Relaxed structures: Ta2Pd

One point defect at a time was put into Ta2Pd: Ta-on-Pd antisite; Ta vacancy. The perfect cell has 27 atoms. Its lattice was held, and the atoms relaxed.

A neutral Ta-on-Pd antisite in Ta2Pd (Fmmm), 27-atom cell, relaxed in r2SCAN:
{"group": "Fmmm", "cell": {"a": 10.926, "b": 12.856, "c": 12.87}, "sites": [["Pd", "8g", 0.1767, 0, 0.5], ["Pd", "8i", 0, 0, 0.3359], ["Pd", "16n", 0.1618, 0, 0.1679], ["Ta", "4a", 0, 0, 0], ["Ta", "8h", 0, 0.1547, 0.5], ["Ta", "16m", 0, 0.1684, 0.1692], ["Ta", "16o", 0.1623, 0.1689, 0], ["Ta", "32p", 0.1696, 0.1604, 0.3332]]}

A neutral Ta-on-Pd antisite in Ta2Pd (Fmmm), 27-atom cell, relaxed in PBEsol:
{"group": "Fmmm", "cell": {"a": 10.902, "b": 12.742, "c": 12.776}, "sites": [["Pd", "8g", 0.1758, 0, 0.5], ["Pd", "8h", 0, 0.1645, 0.5], ["Pd", "16o", 0.1624, 0.1681, 0], ["Ta", "4a", 0, 0, 0], ["Ta", "8i", 0, 0, 0.3452], ["Ta", "16m", 0, 0.1691, 0.1679], ["Ta", "16n", 0.1627, 0, 0.1684], ["Ta", "32p", 0.1695, 0.1668, 0.3398]]}

A neutral Ta vacancy in Ta2Pd (Fmmm), 27-atom cell, relaxed in r2SCAN:
{"group": "Fmm2", "cell": {"a": 10.926, "b": 12.87, "c": 12.856}, "sites": [["Pd", "4a", 0, 0, 0.9949], ["Pd", "8c", 0, 0.1666, 0.4979], ["Pd", "8d", 0.1637, 0, 0.5018], ["Pd", "16e", 0.1689, 0.1664, 0.0033], ["Ta", "4a", 0, 0, 0.3374], ["Ta", "8c", 0, 0.1702, 0.8391], ["Ta", "8c", 0, 0.1706, 0.1631], ["Ta", "8d", 0.1616, 0, 0.1617], ["Ta", "8d", 0.1666, 0, 0.8335], ["Ta", "16e", 0.1594, 0.1585, 0.6645], ["Ta", "16e", 0.1689, 0.1669, 0.3348]]}

A neutral Ta vacancy in Ta2Pd (Fmmm), 27-atom cell, relaxed in PBEsol:
{"group": "Fmm2", "cell": {"a": 10.902, "b": 12.742, "c": 12.776}, "sites": [["Pd", "4a", 0, 0, 0.6713], ["Pd", "8c", 0, 0.1672, 0.1688], ["Pd", "8d", 0.1627, 0, 0.1647], ["Pd", "16e", 0.1693, 0.1663, 0.6635], ["Ta", "4a", 0, 0, 0.3294], ["Ta", "8c", 0, 0.1696, 0.8272], ["Ta", "8c", 0, 0.1706, 0.5043], ["Ta", "8d", 0.162, 0, 0.5053], ["Ta", "8d", 0.168, 0, 0.8317], ["Ta", "16e", 0.1592, 0.1581, 0.0026], ["Ta", "16e", 0.1683, 0.1671, 0.3317]]}
